Relaxed surfaces of Mg2CuGaS4 (Pmn21)

Miller indices refer to the conventional cell with roughly a = 7.8 Å, b = 6.7 Å, c = 6.3 Å. A slab's termination, or an adsorbate's site, needn't be the most stable one. Unless it was free, the lattice is the bulk crystal's, which may come from another functional.

A (101) slab (6 Cu, 6 Ga, 12 Mg and 24 S atoms), relaxed in r2SCAN+rVV10 with the first 22 atoms held:
48
Lattice="6.6848 0 0 0 9.9893 0 0 0 29.0086" pbc="T T F"
S 4.514 3.033 11.372
S 2.171 8.028 11.372
Cu 5.587 4.994 12.056
Cu 1.097 9.988 12.056
S 1.042 4.432 12.743
S 5.643 9.426 12.743
Mg 4.512 1.503 13.283
Mg 2.173 6.498 13.283
S 2.171 1.056 13.843
S 4.514 6.051 13.843
Ga 1.127 2.988 14.506
Ga 5.558 7.983 14.506
S 5.704 2.444 15.171
S 0.981 7.439 15.171
Mg 4.512 4.481 15.72
Mg 2.173 9.475 15.72
S 2.171 4.02 16.269
S 4.514 9.015 16.269
Cu 5.587 0.986 16.952
Cu 1.097 5.98 16.952
S 1.042 0.424 17.639
S 5.643 5.418 17.639
S 1.204 8.142 7.627
S 5.578 3.202 7.66
Cu 6.035 9.015 8.171
Mg 2.066 0.038 8.776
Mg 4.584 4.97 8.779
S 2.21 4.981 8.941
S 4.436 0.066 9.107
Ga 5.555 2.085 9.517
Ga 1.235 6.89 9.55
S 0.941 1.458 10.302
S 5.779 6.434 10.258
Mg 2.165 3.482 10.818
Mg 4.53 8.387 10.901
Mg 2.141 2.509 18.157
Mg 4.586 7.512 18.216
S 4.506 2.066 18.675
S 2.189 7.086 18.7
Ga 1.102 8.99 19.449
Ga 5.405 4.05 19.484
S 0.941 3.587 20.037
S 5.725 8.425 20.164
Mg 4.332 0.35 20.333
Mg 2.441 5.434 20.419
Cu 1.494 1.739 20.924
S 4.465 4.759 21.328
S 2.211 9.77 21.309

A (113) slab (12 Cu, 12 Ga, 24 Mg and 48 S atoms), relaxed in r2SCAN+rVV10 with the first 35 atoms held:
96
Lattice="10.2194 0 0 2.8987 16.4356 0 0 0 25.8205" pbc="T T F"
S 3.731 5.532 10.841
Mg 4.406 3.205 10.874
Cu 8.028 11.004 11.053
S 10.191 4.165 11.25
S 9.427 12.839 11.249
Ga 0.737 2.006 11.381
S 5.85 11.705 11.532
Mg 4.326 9.791 11.555
Mg 7.343 0.862 11.852
S 6.614 3.166 11.856
Ga 10.932 8.651 12.037
S 2.869 1.853 12.214
S 2.091 10.453 12.216
Cu 6.54 16.087 12.361
Mg 7.262 7.447 12.533
S 8.8 9.351 12.514
S 9.578 0.866 12.787
Mg 2.932 14.974 12.821
Cu 3.655 6.337 13
S 5.054 8.172 13.195
S 8.717 15.934 13.197
Ga 9.482 13.775 13.328
Mg 10.173 5.124 13.502
S 1.478 7.039 13.479
Mg 5.869 12.631 13.798
S 5.14 14.935 13.802
Ga 6.559 3.984 13.984
S 7.938 5.786 14.163
S 11.614 13.622 14.161
Cu 2.167 11.42 14.307
Mg 2.89 2.78 14.479
S 4.427 4.685 14.461
S 8.104 12.635 14.734
Mg 8.779 10.308 14.767
Cu 9.502 1.671 14.946
S 5.162 5.886 7.192
Cu 3.099 5.411 7.324
S 8.838 13.496 7.269
S 1.003 5.097 7.512
S 4.947 12.667 7.878
Ga 9.599 11.64 7.988
S 7.826 3.542 8.078
Mg 10.153 3.174 8.222
S 11.739 11.259 8.231
Mg 5.755 10.57 8.402
S 4.448 2.27 8.598
Ga 6.623 1.866 8.678
S 8.092 10.127 8.797
Cu 2.236 9.342 9.027
Mg 3.013 0.505 9.234
Ga 5.076 6.567 9.242
Mg 8.744 7.886 9.236
S 0.695 1.111 9.253
S 4.391 8.827 9.336
Mg 8.693 14.358 9.462
S 10.212 16.371 9.57
Cu 12.369 15.853 9.704
Mg 1.557 5.555 9.794
S 11.007 7.847 9.929
Ga 5.059 13.265 9.958
Cu 7.974 4.218 10.281
S 7.206 6.447 10.305
S 6.527 15.004 10.356
Mg 11.657 12.094 10.52
S 2.957 14.011 10.626
S 4.35 11.234 15.086
S 0.715 3.552 15.275
Ga 5.113 9.062 15.303
S 7.311 2.445 15.527
Mg 5.886 0.356 15.559
Mg 1.62 7.99 15.72
S 10.993 10.26 15.699
Ga 4.948 15.517 15.985
S 3.449 1.033 16.108
Cu 7.809 6.669 16.15
S 7.26 8.997 16.102
S 13.043 16.292 16.366
Cu 7.783 13.945 16.554
Mg 11.336 14.385 16.554
Mg 4.648 5.817 16.794
S 3.768 8.068 16.786
S 10.18 6.782 17.021
Mg 4.062 12.386 17.159
Mg 0.769 1.866 17.261
S 9.33 15.34 17.304
Cu 3.369 2.711 17.417
Mg 7.925 3.997 17.357
Ga 0.894 4.811 17.474
S 5.71 14.085 17.494
Ga 10.788 10.923 17.842
S 6.769 5.96 18.041
Mg 8.389 8.158 18.188
S 12.136 12.665 18.201
S 3.011 4.629 18.253
S 9.837 3.389 18.688
S 9.464 10.028 19.264
